Relaxed structures from a DFT study of phenol adsorbed on α-quartz SiO2(0001) with 9.7 geminal silanols per nm²

They can include metastable forms and reference structures, such as a clean host or a free molecule. Learned potentials proposed many of the starting structures, and made any amorphous part.

A slab (C6H34O85Si35), relaxed in r2SCAN+rVV10 with the first 56 atoms held:
160
Lattice="12.8783 0 0 -6.4392 11.153 0 0 0 30" pbc="T T F"
O 4.898 0.035 5
H 0.004 0.703 5.009
O 0.299 1.628 5
H 8.283 2.296 5.009
O 8.578 3.221 5
H 3.683 3.89 5.009
O 3.978 4.815 5
H -0.916 5.483 5.009
O -0.621 6.408 5
H 7.363 7.076 5.009
O 7.658 8.001 5
H 2.764 8.669 5.009
O 3.058 9.595 5
H -1.836 10.263 5.009
H 6.634 0.006 5.192
H 2.035 1.599 5.192
H 10.314 3.192 5.192
H 5.714 4.786 5.192
H 1.115 6.379 5.192
H -3.485 7.972 5.192
H 4.794 9.565 5.192
O 7.541 0.274 5.441
O 2.942 1.867 5.441
O -1.658 3.46 5.441
O 6.621 5.053 5.441
O 2.022 6.647 5.441
O -2.578 8.24 5.441
O 5.701 9.833 5.441
Si 4.106 0.968 6.098
Si -0.493 2.562 6.098
Si 7.786 4.155 6.098
Si 3.187 5.748 6.098
Si -1.413 7.341 6.098
Si 6.866 8.935 6.098
Si 2.267 10.528 6.098
O 9.677 0.513 6.697
O 5.077 2.107 6.697
O 0.478 3.7 6.697
O 8.757 5.293 6.697
O 4.157 6.887 6.697
O -0.442 8.48 6.697
O -5.042 10.073 6.697
O -0.869 1.538 7.291
O 7.41 3.131 7.291
O 2.81 4.724 7.291
O -1.789 6.317 7.291
O 6.49 7.911 7.291
O 1.891 9.504 7.291
O -2.709 11.097 7.291
Si 10.744 0.739 7.89
Si 6.144 2.333 7.89
Si 1.545 3.926 7.89
Si -3.054 5.519 7.89
Si 5.224 7.113 7.89
Si 0.625 8.706 7.89
Si -3.974 10.299 7.89
O 6.606 0.912 8.485
O 2.024 2.513 8.496
O 10.332 4.096 8.45
O 5.681 5.691 8.494
O 1.106 7.301 8.518
O -3.509 8.875 8.483
O 4.772 10.467 8.473
O 10.059 1.569 9.089
O 5.468 3.165 9.1
O 0.862 4.768 9.09
O 9.151 6.342 9.1
O 4.539 7.944 9.094
O -0.068 9.551 9.089
O -4.639 11.142 9.098
Si 1.759 1.481 9.712
Si 10.024 3.074 9.659
Si 5.411 4.657 9.707
Si 0.83 6.253 9.72
Si -3.778 7.84 9.695
Si 4.496 9.44 9.687
Si -0.101 11.042 9.706
O 8.556 3.327 10.27
O 7.633 8.024 10.347
O 4.91 0.123 10.426
O 0.298 1.686 10.376
O 3.959 4.839 10.39
O -0.625 6.468 10.389
O 3.048 9.647 10.368
O 7.496 0.13 10.809
O 2.894 1.726 10.841
O -1.741 3.292 10.809
O 6.547 4.902 10.833
O -2.64 8.085 10.817
O 5.645 9.683 10.795
O 1.963 6.45 10.861
Si 7.88 4.224 11.428
Si 6.938 8.984 11.447
Si 4.187 1.053 11.539
Si -0.439 2.621 11.471
Si 3.25 5.743 11.53
Si -1.341 7.41 11.493
Si 2.346 10.595 11.476
O 8.938 5.324 11.946
O -4.84 10.062 11.915
O 9.857 0.536 11.976
O 0.6 3.743 11.975
O -0.277 8.508 12.004
O 5.229 2.147 12.104
O 4.325 6.823 12.056
O 7.513 3.316 12.704
O 3.691 0.21 12.828
O -0.873 1.794 12.79
O 2.79 4.876 12.822
O -1.803 6.585 12.804
O 6.477 8.184 12.771
O 1.897 9.77 12.789
Si 10.758 0.885 13.276
Si 6.263 2.492 13.311
Si 1.467 4.079 13.301
Si -3.06 5.674 13.263
Si 5.262 7.256 13.304
Si 0.647 8.872 13.287
Si -3.995 10.425 13.251
O 6.974 1.215 14.003
H 1.586 1.872 14.039
O -2.324 4.421 13.978
O 6.059 6.066 14.048
O 1.386 7.628 14.007
O -3.281 9.185 13.996
O 5.067 10.78 13.97
O 1.95 2.778 14.136
O 1.426 0.145 14.195
H 6.549 0.356 14.21
H 10.146 3.554 14.166
O 0.585 5.083 14.245
H 5.737 5.146 14.211
H 7.919 6.367 14.25
H 0.973 6.753 14.169
H -3.682 8.305 14.15
H 4.662 9.907 14.159
H -5.962 11.058 14.152
H 8.883 1.558 14.29
O 9.838 1.762 14.301
H -0.366 4.878 14.289
O 8.879 6.559 14.264
H 3.379 7.975 14.286
O 4.333 8.17 14.297
O -0.252 9.791 14.298
O 5.562 3.508 14.365
H -1.202 9.598 14.364
H 4.9 3.194 15.033
H 3.028 2.532 15.612
O 3.851 2.633 16.131
H 2.487 0.344 16.316
C 4.31 1.434 16.63
C 3.508 0.301 16.674
C 5.619 1.399 17.096
H 6.224 2.297 17.054
H -3.029 9.384 17.205
C -2.405 10.27 17.179
C 6.129 0.211 17.6
C -1.096 10.218 17.641
H 7.151 0.182 17.957
H -0.69 9.291 18.027

A slab (C6H34O85Si35), relaxed in r2SCAN+rVV10 with the first 56 atoms held:
160
Lattice="12.8783 0 0 -6.4392 11.153 0 0 0 30" pbc="T T F"
O 4.898 0.035 5
H 0.004 0.703 5.009
O 0.299 1.628 5
H 8.283 2.296 5.009
O 8.578 3.221 5
H 3.683 3.89 5.009
O 3.978 4.815 5
H -0.916 5.483 5.009
O -0.621 6.408 5
H 7.363 7.076 5.009
O 7.658 8.001 5
H 2.764 8.669 5.009
O 3.058 9.595 5
H -1.836 10.263 5.009
H 6.634 0.006 5.192
H 2.035 1.599 5.192
H 10.314 3.192 5.192
H 5.714 4.786 5.192
H 1.115 6.379 5.192
H -3.485 7.972 5.192
H 4.794 9.565 5.192
O 7.541 0.274 5.441
O 2.942 1.867 5.441
O -1.658 3.46 5.441
O 6.621 5.053 5.441
O 2.022 6.647 5.441
O -2.578 8.24 5.441
O 5.701 9.833 5.441
Si 4.106 0.968 6.098
Si -0.493 2.562 6.098
Si 7.786 4.155 6.098
Si 3.187 5.748 6.098
Si -1.413 7.341 6.098
Si 6.866 8.935 6.098
Si 2.267 10.528 6.098
O 9.677 0.513 6.697
O 5.077 2.107 6.697
O 0.478 3.7 6.697
O 8.757 5.293 6.697
O 4.157 6.887 6.697
O -0.442 8.48 6.697
O -5.042 10.073 6.697
O -0.869 1.538 7.291
O 7.41 3.131 7.291
O 2.81 4.724 7.291
O -1.789 6.317 7.291
O 6.49 7.911 7.291
O 1.891 9.504 7.291
O -2.709 11.097 7.291
Si 10.744 0.739 7.89
Si 6.144 2.333 7.89
Si 1.545 3.926 7.89
Si -3.054 5.519 7.89
Si 5.224 7.113 7.89
Si 0.625 8.706 7.89
Si -3.974 10.299 7.89
O 6.606 0.911 8.484
O 2.024 2.513 8.496
O 10.331 4.096 8.45
O 5.68 5.691 8.494
O 1.106 7.301 8.518
O -3.51 8.875 8.483
O 4.773 10.468 8.474
O 10.058 1.569 9.089
O 5.468 3.164 9.1
O 0.862 4.768 9.089
O 9.151 6.342 9.1
O 4.539 7.944 9.094
O -0.068 9.551 9.089
O -4.639 11.142 9.098
Si 1.759 1.481 9.712
Si 10.023 3.073 9.66
Si 5.41 4.657 9.707
Si 0.83 6.252 9.72
Si -3.778 7.84 9.695
Si 4.497 9.44 9.688
Si -0.101 11.042 9.705
O 8.555 3.326 10.272
O 7.633 8.023 10.347
O 4.91 0.124 10.425
O 0.298 1.686 10.376
O 3.958 4.838 10.391
O -0.625 6.468 10.389
O 3.049 9.647 10.37
O 7.496 0.13 10.808
O 2.893 1.727 10.841
O -1.742 3.292 10.808
O 6.546 4.901 10.833
O -2.639 8.085 10.816
O 5.646 9.682 10.797
O 1.962 6.449 10.861
Si 7.879 4.224 11.43
Si 6.939 8.982 11.448
Si 4.187 1.055 11.538
Si -0.44 2.621 11.47
Si 3.249 5.741 11.531
Si -1.342 7.41 11.493
Si 2.346 10.595 11.476
O 8.937 5.325 11.947
O -4.838 10.058 11.918
O 9.856 0.537 11.975
O 0.599 3.742 11.974
O -0.277 8.508 12.003
O 5.228 2.149 12.103
O 4.323 6.822 12.057
O 7.51 3.317 12.707
O 3.692 0.211 12.827
O -0.874 1.794 12.79
O 2.788 4.875 12.823
O -1.804 6.587 12.805
O 6.476 8.181 12.771
O 1.895 9.773 12.79
Si 10.757 0.885 13.275
Si 6.261 2.491 13.312
Si 1.461 4.083 13.301
Si -3.061 5.676 13.264
Si 5.261 7.254 13.305
Si 0.646 8.873 13.288
Si -3.994 10.428 13.253
O 6.973 1.212 14
H 1.588 1.874 14.043
O -2.325 4.423 13.979
O 6.056 6.063 14.05
O 1.388 7.631 14.007
O -3.278 9.191 14.001
O 5.066 10.78 13.97
O 1.936 2.787 14.148
H -5.963 11.064 14.144
O 1.424 0.153 14.188
H 6.547 0.354 14.207
H 10.145 3.556 14.168
O 0.58 5.092 14.241
H 5.733 5.145 14.216
H 0.973 6.755 14.169
H -3.678 8.312 14.159
H 4.662 9.907 14.159
H 8.882 1.559 14.287
O 9.836 1.762 14.3
H -0.371 4.886 14.287
H 7.919 6.369 14.252
O 8.878 6.561 14.265
H 3.378 7.976 14.285
O 4.332 8.17 14.297
O -0.256 9.789 14.298
O 5.56 3.502 14.371
H -1.206 9.594 14.36
H 4.899 3.185 15.04
H 3.003 2.589 15.615
O 3.832 2.651 16.131
H 2.298 0.491 16.434
C 4.217 1.43 16.637
C 3.327 0.37 16.748
C 5.539 1.295 17.047
H 6.214 2.138 16.957
H -3.355 9.478 17.328
C -2.663 10.308 17.253
C 5.972 0.079 17.555
C -1.342 10.155 17.656
H 0.565 11.124 17.867
H -0.997 9.206 18.045

A slab (C6H34O85Si35), relaxed in r2SCAN+rVV10 with the first 56 atoms held:
160
Lattice="12.8783 0 0 -6.4392 11.153 0 0 0 30" pbc="T T F"
O 4.898 0.035 5
H 0.004 0.703 5.009
O 0.299 1.628 5
H 8.283 2.296 5.009
O 8.578 3.221 5
H 3.683 3.89 5.009
O 3.978 4.815 5
H -0.916 5.483 5.009
O -0.621 6.408 5
H 7.363 7.076 5.009
O 7.658 8.001 5
H 2.764 8.669 5.009
O 3.058 9.595 5
H -1.836 10.263 5.009
H 6.634 0.006 5.192
H 2.035 1.599 5.192
H 10.314 3.192 5.192
H 5.714 4.786 5.192
H 1.115 6.379 5.192
H -3.485 7.972 5.192
H 4.794 9.565 5.192
O 7.541 0.274 5.441
O 2.942 1.867 5.441
O -1.658 3.46 5.441
O 6.621 5.053 5.441
O 2.022 6.647 5.441
O -2.578 8.24 5.441
O 5.701 9.833 5.441
Si 4.106 0.968 6.098
Si -0.493 2.562 6.098
Si 7.786 4.155 6.098
Si 3.187 5.748 6.098
Si -1.413 7.341 6.098
Si 6.866 8.935 6.098
Si 2.267 10.528 6.098
O 9.677 0.513 6.697
O 5.077 2.107 6.697
O 0.478 3.7 6.697
O 8.757 5.293 6.697
O 4.157 6.887 6.697
O -0.442 8.48 6.697
O -5.042 10.073 6.697
O -0.869 1.538 7.291
O 7.41 3.131 7.291
O 2.81 4.724 7.291
O -1.789 6.317 7.291
O 6.49 7.911 7.291
O 1.891 9.504 7.291
O -2.709 11.097 7.291
Si 10.744 0.739 7.89
Si 6.144 2.333 7.89
Si 1.545 3.926 7.89
Si -3.054 5.519 7.89
Si 5.224 7.113 7.89
Si 0.625 8.706 7.89
Si -3.974 10.299 7.89
O 6.613 0.914 8.486
O 2.021 2.51 8.494
O 10.329 4.097 8.454
O 5.678 5.691 8.497
O 1.103 7.298 8.513
O -3.508 8.872 8.474
O 4.774 10.47 8.477
O 10.055 1.569 9.088
O 5.462 3.165 9.098
O 0.865 4.766 9.09
O 9.148 6.345 9.1
O 4.544 7.947 9.095
O -0.064 9.551 9.089
O -4.635 11.136 9.103
Si 1.756 1.477 9.708
Si 10.021 3.072 9.661
Si 5.406 4.656 9.71
Si 0.83 6.252 9.717
Si -3.774 7.845 9.692
Si 4.502 9.442 9.693
Si -0.094 11.042 9.705
O 8.555 3.324 10.277
O 4.912 0.126 10.414
O 0.288 1.667 10.361
O 3.957 4.843 10.399
O -0.627 6.457 10.387
O 7.648 8.047 10.36
O 3.053 9.645 10.375
O 7.499 0.126 10.812
O 2.889 1.725 10.839
O -1.741 3.285 10.809
O 6.543 4.895 10.835
O -2.628 8.096 10.803
O 5.651 9.688 10.802
O 1.963 6.461 10.854
Si 7.875 4.219 11.435
Si 4.191 1.059 11.525
Si -0.438 2.605 11.459
Si 3.247 5.755 11.533
Si -1.338 7.41 11.483
Si 6.943 8.996 11.464
Si 2.349 10.591 11.483
O 0.622 3.715 11.943
O 8.927 5.327 11.948
O 9.86 0.529 11.988
O -0.264 8.5 11.988
O -4.854 10.083 11.959
O 5.235 2.154 12.082
O 4.32 6.833 12.064
O 7.511 3.309 12.711
O 3.711 0.218 12.821
O -0.866 1.79 12.787
O 2.768 4.899 12.825
O -1.816 6.6 12.797
O 6.48 8.181 12.776
O 1.894 9.768 12.797
Si 10.768 0.883 13.283
Si 6.258 2.478 13.305
Si 1.437 4.103 13.283
Si -3.071 5.689 13.26
Si 5.268 7.252 13.311
Si 0.644 8.865 13.283
Si -3.979 10.453 13.273
O 6.952 1.193 13.997
O -2.326 4.439 13.972
O 6.074 6.047 14.023
O 1.363 7.628 14.027
O -3.253 9.211 14.011
O 5.074 10.787 13.992
H 1.633 1.917 14.128
O 1.493 0.197 14.245
H 6.531 0.321 14.153
O 1.914 2.857 14.198
H 10.155 3.565 14.159
H -0.455 4.894 14.175
O 0.496 5.112 14.164
H 5.736 5.144 14.222
H 0.937 6.753 14.158
H -3.658 8.335 14.175
H 4.674 9.912 14.18
H -5.893 11.113 14.243
H 8.899 1.571 14.298
O 9.851 1.779 14.299
H 7.915 6.382 14.252
O 8.874 6.575 14.264
O 4.364 8.171 14.317
H -1.242 9.586 14.268
O -0.288 9.779 14.274
O 5.555 3.48 14.365
H 3.425 7.933 14.4
H 4.886 3.208 15.04
H 2.918 3.074 15.664
O 3.719 3.214 16.212
H 1.666 4.912 16.307
C 3.74 4.505 16.689
C 2.604 5.306 16.676
C 2.686 6.613 17.144
H 1.8 7.237 17.127
H 5.817 4.348 17.186
C 4.946 4.992 17.183
C 3.887 7.114 17.63
C 5.012 6.297 17.651
H 5.953 6.678 18.028
H 3.948 8.134 17.988

A slab (C6H34O85Si35), relaxed in r2SCAN+rVV10 with the first 56 atoms held:
160
Lattice="12.8783 0 0 -6.4392 11.153 0 0 0 30" pbc="T T F"
O 4.898 0.035 5
H 0.004 0.703 5.009
O 0.299 1.628 5
H 8.283 2.296 5.009
O 8.578 3.221 5
H 3.683 3.89 5.009
O 3.978 4.815 5
H -0.916 5.483 5.009
O -0.621 6.408 5
H 7.363 7.076 5.009
O 7.658 8.001 5
H 2.764 8.669 5.009
O 3.058 9.595 5
H -1.836 10.263 5.009
H 6.634 0.006 5.192
H 2.035 1.599 5.192
H 10.314 3.192 5.192
H 5.714 4.786 5.192
H 1.115 6.379 5.192
H -3.485 7.972 5.192
H 4.794 9.565 5.192
O 7.541 0.274 5.441
O 2.942 1.867 5.441
O -1.658 3.46 5.441
O 6.621 5.053 5.441
O 2.022 6.647 5.441
O -2.578 8.24 5.441
O 5.701 9.833 5.441
Si 4.106 0.968 6.098
Si -0.493 2.562 6.098
Si 7.786 4.155 6.098
Si 3.187 5.748 6.098
Si -1.413 7.341 6.098
Si 6.866 8.935 6.098
Si 2.267 10.528 6.098
O 9.677 0.513 6.697
O 5.077 2.107 6.697
O 0.478 3.7 6.697
O 8.757 5.293 6.697
O 4.157 6.887 6.697
O -0.442 8.48 6.697
O -5.042 10.073 6.697
O -0.869 1.538 7.291
O 7.41 3.131 7.291
O 2.81 4.724 7.291
O -1.789 6.317 7.291
O 6.49 7.911 7.291
O 1.891 9.504 7.291
O -2.709 11.097 7.291
Si 10.744 0.739 7.89
Si 6.144 2.333 7.89
Si 1.545 3.926 7.89
Si -3.054 5.519 7.89
Si 5.224 7.113 7.89
Si 0.625 8.706 7.89
Si -3.974 10.299 7.89
O 6.611 0.913 8.488
O 2.016 2.507 8.487
O 10.301 4.101 8.487
O 5.712 5.692 8.47
O 1.094 7.284 8.484
O -3.498 8.885 8.498
O 4.775 10.47 8.484
O 10.07 1.577 9.097
O 5.456 3.165 9.089
O 0.867 4.759 9.097
O 9.145 6.355 9.092
O 4.546 7.942 9.097
O -0.052 9.54 9.097
O -4.66 11.142 9.092
Si 1.749 1.481 9.706
Si 10.028 3.072 9.702
Si 5.417 4.663 9.678
Si 0.817 6.255 9.698
Si -3.771 7.845 9.705
Si 4.503 9.438 9.696
Si -0.093 11.033 9.702
O 3.954 4.894 10.317
O 4.899 0.078 10.392
O 0.315 1.717 10.411
O 8.571 3.286 10.368
O -0.639 6.456 10.366
O 7.646 8.047 10.365
O 3.047 9.637 10.364
O 7.495 0.122 10.814
O 2.903 1.712 10.815
O -1.715 3.31 10.829
O 6.537 4.884 10.82
O 1.952 6.498 10.825
O -2.637 8.072 10.835
O 5.645 9.675 10.816
Si 4.188 1.024 11.496
Si -0.416 2.651 11.517
Si 7.85 4.223 11.474
Si 3.267 5.814 11.453
Si -1.344 7.372 11.499
Si 6.941 8.984 11.476
Si 2.348 10.581 11.476
O 9.874 0.508 11.976
O 5.259 2.112 12.008
O 8.884 5.354 11.965
O 4.335 6.908 11.965
O -0.269 8.458 12.015
O -4.859 10.075 11.978
O 0.619 3.763 12.055
O 3.721 0.196 12.806
O -0.872 1.796 12.812
O 7.425 3.382 12.79
O 2.859 4.947 12.75
O -1.795 6.52 12.794
O 6.493 8.16 12.792
O 1.892 9.755 12.787
Si 10.771 0.865 13.279
Si 6.186 2.471 13.289
Si 1.622 4.065 13.295
Si -3.074 5.651 13.272
Si 5.237 7.255 13.268
Si 0.657 8.839 13.29
Si -3.939 10.398 13.27
O 2.354 2.756 13.906
O 6.935 1.215 13.985
O -2.453 4.358 13.987
O 5.969 6.005 13.985
O 1.428 7.614 14.01
O -3.176 9.16 13.97
O 5.104 10.77 13.975
H 1.897 1.932 14.142
H 9.999 3.493 14.117
H 6.521 0.351 14.182
H 5.565 5.136 14.176
H 1.054 6.734 14.227
H -3.58 8.283 14.156
H 4.693 9.9 14.163
H -5.867 11.061 14.2
O 1.531 0.067 14.319
H 8.856 1.483 14.269
O 9.809 1.694 14.307
H 4.327 3.138 14.337
O 5.274 3.36 14.315
H 7.96 6.41 14.288
O 8.914 6.603 14.271
H 3.36 7.971 14.267
O 4.317 8.162 14.272
H -1.218 9.543 14.287
O -0.265 9.74 14.299
O 0.874 5.003 14.395
H 0.229 4.629 15.015
H -0.288 1.197 16.043
H 1.952 0.657 16.156
H 10.973 3.033 16.31
C 0.03 2.14 16.476
C -0.885 3.175 16.64
O 2.287 1.337 16.761
C 1.349 2.304 16.904
C -0.497 4.375 17.229
H -1.215 5.175 17.359
C 1.739 3.5 17.508
C 0.818 4.523 17.669
H 2.765 3.608 17.835
H 1.13 5.45 18.134
